Relaxed structures: P6/mmm TaB2(0001) on R-3m MgAl2Se4(0001)

7 cells of TaB2(0001) on 4 of MgAl2Se4(0001), with [1-540] along [1-210]; the film is strained by −5.0% and −5.0% in the plane and +5.0% along its normal. The learned potential PET-MAD placed the film on the substrate, for up to three pairs of terminations. DFT then relaxed up to 6 Å on each side of the interface, with the rest of the substrate held and the rest of the film rigid, and the same atoms of each slab alone.

The interface (16 Al, 56 B, 8 Mg, 32 Se and 28 Ta atoms), relaxed in r2SCAN+rVV10:
140
Lattice="7.7483 0 0 -3.8742 6.7102 0 0 0 50.4" pbc="T T F"
Se 1.94 1.104 6.776
Se 5.815 1.104 6.776
Se 0.003 4.459 6.776
Se 3.877 4.459 6.776
Al 0.003 2.222 7.835
Al 3.877 2.222 7.835
Al -1.935 5.577 7.835
Al 1.94 5.577 7.835
Se 0.001 2.236 10.119
Se 3.875 2.236 10.119
Se -1.936 5.591 10.119
Se 1.938 5.591 10.119
Mg 1.937 1.118 11.553
Mg 5.811 1.118 11.553
Mg 0 4.473 11.553
Mg 3.874 4.473 11.553
Se 0 0 12.985
Se 3.874 0 12.985
Se -1.937 3.355 12.985
Se 1.937 3.355 12.985
Al 0 0 15.27
Al 3.874 0 15.27
Al -1.937 3.355 15.27
Al 1.937 3.355 15.27
Se 1.937 1.118 16.322
Se 5.811 1.118 16.322
Se 0 4.473 16.322
Se 3.874 4.473 16.322
Se 0 0 19.64
Se 3.874 0 19.64
Se -1.937 3.355 19.64
Se 1.937 3.355 19.64
Al 1.937 1.118 20.692
Al 5.811 1.118 20.692
Al 0 4.473 20.692
Al 3.874 4.473 20.692
Se 1.937 1.118 22.977
Se 5.811 1.118 22.977
Se 0 4.473 22.977
Se 3.874 4.473 22.977
Mg 0 0 24.41
Mg 3.874 0 24.41
Mg -1.937 3.355 24.41
Mg 1.937 3.355 24.41
Se 3.878 2.205 25.846
Se 1.962 5.61 25.848
Se -0.03 2.248 25.853
Se -1.937 5.591 25.864
Al 3.832 2.131 28.135
Al -0.055 2.305 28.144
Al 2.041 5.582 28.137
Al -1.937 5.572 28.163
Se 1.94 3.34 29.004
Se 0.052 0.092 29.276
Se 5.689 3.328 29.276
Se 0.071 6.596 29.268
Ta 1.939 3.339 31.615
Ta 1.349 0.458 31.659
Ta 4.138 1.389 31.657
Ta -0.85 2.41 31.655
Ta 4.73 4.269 31.656
Ta -0.26 5.289 31.659
Ta 2.53 6.218 31.659
B 3.045 0.146 33.327
B -0.274 0.783 33.328
B 5.812 1.103 33.316
B 2.49 1.743 33.316
B 0.832 2.064 33.316
B 5.258 2.699 33.327
B 3.596 3.018 33.315
B 0.283 3.658 33.316
B -1.38 3.978 33.328
B 3.046 4.613 33.317
B 1.389 4.935 33.315
B -1.934 5.575 33.317
B 4.152 5.894 33.329
B 0.834 6.532 33.326
Ta 1.387 0.464 35.084
Ta 4.154 1.422 35.082
Ta -0.829 2.378 35.085
Ta 1.939 3.339 35.086
Ta 4.706 4.298 35.085
Ta -0.274 5.253 35.081
Ta 2.491 6.215 35.084
B 3.045 0.143 36.837
B -0.275 0.782 36.837
B 5.813 1.102 36.837
B 2.492 1.741 36.837
B 0.832 2.06 36.837
B 5.259 2.7 36.837
B 3.599 3.019 36.837
B 0.278 3.658 36.837
B -1.382 3.978 36.837
B 3.046 4.617 36.837
B 1.385 4.936 36.837
B -1.936 5.575 36.837
B 4.152 5.895 36.837
B 0.832 6.534 36.837
Ta 1.385 0.463 38.575
Ta 4.152 1.421 38.575
Ta -0.829 2.38 38.575
Ta 1.939 3.339 38.575
Ta 4.706 4.297 38.575
Ta -0.275 5.256 38.575
Ta 2.492 6.214 38.575
B 3.046 0.143 40.305
B -0.276 0.783 40.305
B 5.813 1.102 40.305
B 2.491 1.741 40.305
B 0.832 2.061 40.305
B 5.258 2.7 40.305
B 3.599 3.019 40.305
B 0.277 3.659 40.305
B -1.382 3.978 40.305
B 3.045 4.617 40.305
B 1.385 4.937 40.305
B -1.937 5.576 40.305
B 4.153 5.895 40.305
B 0.831 6.534 40.305
Ta 1.387 0.461 42.044
Ta 4.154 1.42 42.044
Ta -0.827 2.378 42.044
Ta 1.94 3.337 42.044
Ta 4.707 4.295 42.044
Ta -0.274 5.254 42.044
Ta 2.493 6.213 42.044
B 3.048 0.142 43.741
B -0.273 0.78 43.739
B 5.816 1.101 43.741
B 2.495 1.739 43.739
B 0.835 2.059 43.741
B 5.262 2.697 43.739
B 3.602 3.018 43.741
B 0.281 3.656 43.739
B -1.379 3.976 43.741
B 3.048 4.614 43.739
B 1.388 4.935 43.741
B -1.933 5.573 43.739
B 4.155 5.894 43.741
B 0.834 6.532 43.739

The strained slab of P6/mmm TaB2(0001) alone (56 B and 28 Ta atoms), relaxed in r2SCAN+rVV10:
84
Lattice="7.7483 0 0 -3.8742 6.7102 0 0 0 25.6" pbc="T T F"
Ta 1.387 0.46 6.743
Ta 4.154 1.418 6.743
Ta -0.827 2.377 6.743
Ta 1.94 3.336 6.743
Ta 4.707 4.294 6.743
Ta -0.274 5.253 6.743
Ta 2.494 6.212 6.743
B 3.047 0.141 8.379
B -0.274 0.778 8.378
B 5.814 1.099 8.378
B 2.494 1.737 8.378
B 0.833 2.058 8.378
B 5.261 2.696 8.378
B 3.6 3.017 8.378
B 0.28 3.654 8.378
B -1.381 3.975 8.378
B 3.047 4.613 8.378
B 1.387 4.934 8.379
B -1.934 5.572 8.378
B 4.154 5.893 8.378
B 0.833 6.53 8.378
Ta 1.386 0.46 10.124
Ta 4.154 1.418 10.124
Ta -0.827 2.377 10.124
Ta 1.94 3.335 10.124
Ta 4.707 4.294 10.124
Ta -0.274 5.253 10.124
Ta 2.493 6.211 10.124
B 3.047 0.14 11.876
B -0.274 0.779 11.876
B 5.814 1.099 11.876
B 2.493 1.738 11.876
B 0.833 2.058 11.876
B 5.261 2.697 11.876
B 3.6 3.016 11.876
B 0.279 3.655 11.876
B -1.381 3.975 11.876
B 3.047 4.614 11.876
B 1.386 4.933 11.876
B -1.934 5.572 11.876
B 4.154 5.892 11.876
B 0.833 6.531 11.876
Ta 1.386 0.46 13.614
Ta 4.154 1.418 13.614
Ta -0.828 2.377 13.614
Ta 1.94 3.336 13.614
Ta 4.707 4.294 13.614
Ta -0.274 5.253 13.614
Ta 2.493 6.212 13.614
B 3.047 0.141 15.345
B -0.275 0.78 15.344
B 5.814 1.099 15.345
B 2.492 1.738 15.344
B 0.833 2.058 15.345
B 5.26 2.697 15.344
B 3.6 3.016 15.345
B 0.279 3.656 15.344
B -1.381 3.975 15.345
B 3.046 4.614 15.344
B 1.387 4.934 15.345
B -1.935 5.573 15.344
B 4.154 5.892 15.345
B 0.832 6.532 15.344
Ta 1.388 0.458 17.084
Ta 4.155 1.417 17.084
Ta -0.826 2.375 17.084
Ta 1.941 3.334 17.084
Ta 4.708 4.293 17.084
Ta -0.273 5.251 17.084
Ta 2.495 6.21 17.084
B 3.05 0.139 18.78
B -0.271 0.777 18.779
B 5.817 1.098 18.78
B 2.496 1.736 18.779
B 0.836 2.056 18.78
B 5.263 2.694 18.779
B 3.603 3.015 18.78
B 0.282 3.653 18.779
B -1.378 3.973 18.78
B 3.049 4.612 18.779
B 1.389 4.932 18.78
B -1.932 5.57 18.779
B 4.156 5.891 18.78
B 0.836 6.529 18.779

The interface (16 Al, 56 B, 8 Mg, 32 Se and 28 Ta atoms), relaxed in r2SCAN+rVV10:
140
Lattice="7.7483 0 0 -3.8742 6.7102 0 0 0 51.2" pbc="T T F"
Se 1.94 1.104 6.726
Se 5.815 1.104 6.726
Se 0.003 4.459 6.726
Se 3.877 4.459 6.726
Al 0.003 2.222 7.786
Al 3.877 2.222 7.786
Al -1.935 5.577 7.786
Al 1.94 5.577 7.786
Se 0.001 2.236 10.069
Se 3.875 2.236 10.069
Se -1.936 5.591 10.069
Se 1.938 5.591 10.069
Mg 1.937 1.118 11.503
Mg 5.811 1.118 11.503
Mg 0 4.473 11.503
Mg 3.874 4.473 11.503
Se 0 0 12.935
Se 3.874 0 12.935
Se -1.937 3.355 12.935
Se 1.937 3.355 12.935
Al 0 0 15.22
Al 3.874 0 15.22
Al -1.937 3.355 15.22
Al 1.937 3.355 15.22
Se 1.937 1.118 16.273
Se 5.811 1.118 16.273
Se 0 4.473 16.273
Se 3.874 4.473 16.273
Se 0 0 19.591
Se 3.874 0 19.591
Se -1.937 3.355 19.591
Se 1.937 3.355 19.591
Al 1.937 1.118 20.643
Al 5.811 1.118 20.643
Al 0 4.473 20.643
Al 3.874 4.473 20.643
Se 1.937 1.118 22.928
Se 5.811 1.118 22.928
Se 0 4.473 22.928
Se 3.874 4.473 22.928
Mg 0 0 24.36
Mg 3.874 0 24.36
Mg -1.937 3.355 24.36
Mg 1.937 3.355 24.36
Se -0.004 2.239 25.787
Se 3.868 2.24 25.789
Se -1.941 5.593 25.787
Se 1.933 5.594 25.791
Al -0.004 2.238 28.089
Al 3.863 2.24 28.092
Al -1.942 5.591 28.089
Al 1.932 5.592 28.094
Se -0.001 0.002 29.122
Se 3.867 0.002 29.123
Se 1.926 3.357 29.133
Se 5.805 3.353 29.121
B 2.732 0.086 32.542
B 7.162 0.725 32.543
B 5.502 1.045 32.539
B 2.183 1.682 32.533
B 0.52 2.003 32.532
B 4.948 2.64 32.541
B 3.29 2.962 32.535
B -0.032 3.601 32.535
B -1.693 3.922 32.545
B 2.737 4.56 32.537
B 1.073 4.88 32.536
B -2.245 5.517 32.539
B 3.841 5.836 32.544
B 0.523 6.475 32.546
Ta 1.073 0.405 34.236
Ta 3.842 1.363 34.238
Ta -1.14 2.324 34.237
Ta 1.629 3.281 34.23
Ta 4.396 4.239 34.239
Ta -0.585 5.199 34.239
Ta 2.182 6.157 34.24
B 2.735 0.086 35.954
B 7.163 0.725 35.954
B 5.502 1.044 35.954
B 2.181 1.683 35.953
B 0.521 2.004 35.953
B 4.949 2.642 35.954
B 3.288 2.961 35.953
B -0.032 3.6 35.953
B -1.693 3.92 35.955
B 2.735 4.558 35.953
B 1.075 4.878 35.953
B -2.246 5.518 35.954
B 3.842 5.838 35.955
B 0.521 6.476 35.955
Ta 1.075 0.405 37.696
Ta 3.842 1.364 37.696
Ta -1.139 2.322 37.696
Ta 1.628 3.281 37.696
Ta 4.395 4.24 37.696
Ta -0.586 5.198 37.696
Ta 2.181 6.157 37.696
B 2.735 0.086 39.434
B 7.163 0.725 39.434
B 5.502 1.044 39.434
B 2.181 1.683 39.434
B 0.521 2.003 39.434
B 4.949 2.642 39.434
B 3.288 2.962 39.434
B -0.032 3.601 39.434
B -1.693 3.92 39.434
B 2.735 4.559 39.434
B 1.074 4.879 39.434
B -2.246 5.518 39.434
B 3.842 5.837 39.434
B 0.521 6.477 39.434
Ta 1.075 0.403 41.196
Ta 3.842 1.361 41.196
Ta -1.139 2.32 41.196
Ta 1.628 3.279 41.196
Ta 4.395 4.237 41.196
Ta -0.586 5.196 41.196
Ta 2.182 6.154 41.196
B 2.735 0.084 42.88
B 7.163 0.724 42.881
B 5.502 1.043 42.88
B 2.182 1.683 42.881
B 0.521 2.002 42.88
B 4.949 2.641 42.881
B 3.288 2.96 42.88
B -0.032 3.6 42.881
B -1.693 3.919 42.88
B 2.735 4.559 42.881
B 1.075 4.877 42.88
B -2.246 5.517 42.881
B 3.842 5.836 42.88
B 0.521 6.476 42.881
Ta 1.076 0.405 44.484
Ta 3.843 1.364 44.484
Ta -1.138 2.322 44.484
Ta 1.629 3.281 44.484
Ta 4.396 4.24 44.484
Ta -0.585 5.198 44.484
Ta 2.183 6.157 44.484

The strained slab of P6/mmm TaB2(0001) alone (56 B and 28 Ta atoms), relaxed in r2SCAN+rVV10:
84
Lattice="7.7483 0 0 -3.8742 6.7102 0 0 0 25.6" pbc="T T F"
B 2.732 0.087 6.833
B 7.161 0.725 6.832
B 5.499 1.046 6.833
B 2.18 1.683 6.832
B 0.518 2.004 6.833
B 4.947 2.642 6.832
B 3.286 2.963 6.833
B -0.034 3.6 6.832
B -1.696 3.921 6.833
B 2.734 4.559 6.832
B 1.072 4.88 6.833
B -2.247 5.518 6.832
B 3.839 5.838 6.832
B 0.52 6.476 6.832
Ta 1.072 0.406 8.53
Ta 3.84 1.365 8.53
Ta -1.141 2.323 8.53
Ta 1.626 3.282 8.53
Ta 4.393 4.24 8.53
Ta -0.588 5.199 8.53
Ta 2.179 6.158 8.53
B 2.732 0.087 10.248
B 7.16 0.725 10.248
B 5.5 1.045 10.248
B 2.179 1.684 10.248
B 0.519 2.004 10.248
B 4.946 2.643 10.248
B 3.286 2.963 10.248
B -0.035 3.601 10.248
B -1.695 3.921 10.248
B 2.733 4.56 10.248
B 1.072 4.88 10.248
B -2.248 5.518 10.248
B 3.839 5.838 10.248
B 0.519 6.477 10.248
Ta 1.072 0.406 11.989
Ta 3.839 1.365 11.989
Ta -1.142 2.323 11.989
Ta 1.625 3.282 11.989
Ta 4.393 4.241 11.989
Ta -0.588 5.199 11.989
Ta 2.179 6.158 11.989
B 2.732 0.087 13.727
B 7.16 0.726 13.727
B 5.5 1.045 13.727
B 2.179 1.684 13.727
B 0.519 2.004 13.727
B 4.946 2.643 13.727
B 3.286 2.963 13.727
B -0.035 3.602 13.727
B -1.695 3.921 13.727
B 2.732 4.56 13.727
B 1.072 4.88 13.727
B -2.249 5.519 13.727
B 3.839 5.838 13.727
B 0.519 6.477 13.727
Ta 1.072 0.404 15.489
Ta 3.839 1.362 15.489
Ta -1.142 2.321 15.489
Ta 1.625 3.279 15.489
Ta 4.393 4.238 15.489
Ta -0.588 5.197 15.489
Ta 2.179 6.155 15.489
B 2.733 0.085 17.172
B 7.16 0.725 17.174
B 5.5 1.044 17.172
B 2.179 1.684 17.174
B 0.519 2.002 17.172
B 4.946 2.642 17.174
B 3.286 2.961 17.172
B -0.035 3.601 17.174
B -1.695 3.92 17.172
B 2.732 4.56 17.174
B 1.072 4.878 17.172
B -2.249 5.518 17.174
B 3.839 5.837 17.172
B 0.519 6.477 17.174
Ta 1.073 0.406 18.777
Ta 3.84 1.365 18.777
Ta -1.141 2.323 18.777
Ta 1.627 3.282 18.777
Ta 4.394 4.24 18.777
Ta -0.587 5.199 18.777
Ta 2.18 6.158 18.777
